Relaxed crystal structures

Ac2NiFeO6 (R-3), relaxed in r2SCAN+U:
{"group": "R-3", "cell": {"a": 5.593, "c": 13.621}, "sites": [["Ac", "6c", 0, 0, 0.2499], ["Ni", "3a", 0, 0, 0], ["Fe", "3b", 0, 0, 0.5], ["O", "18f", 0.5264, -0.0036, 0.2492]]}
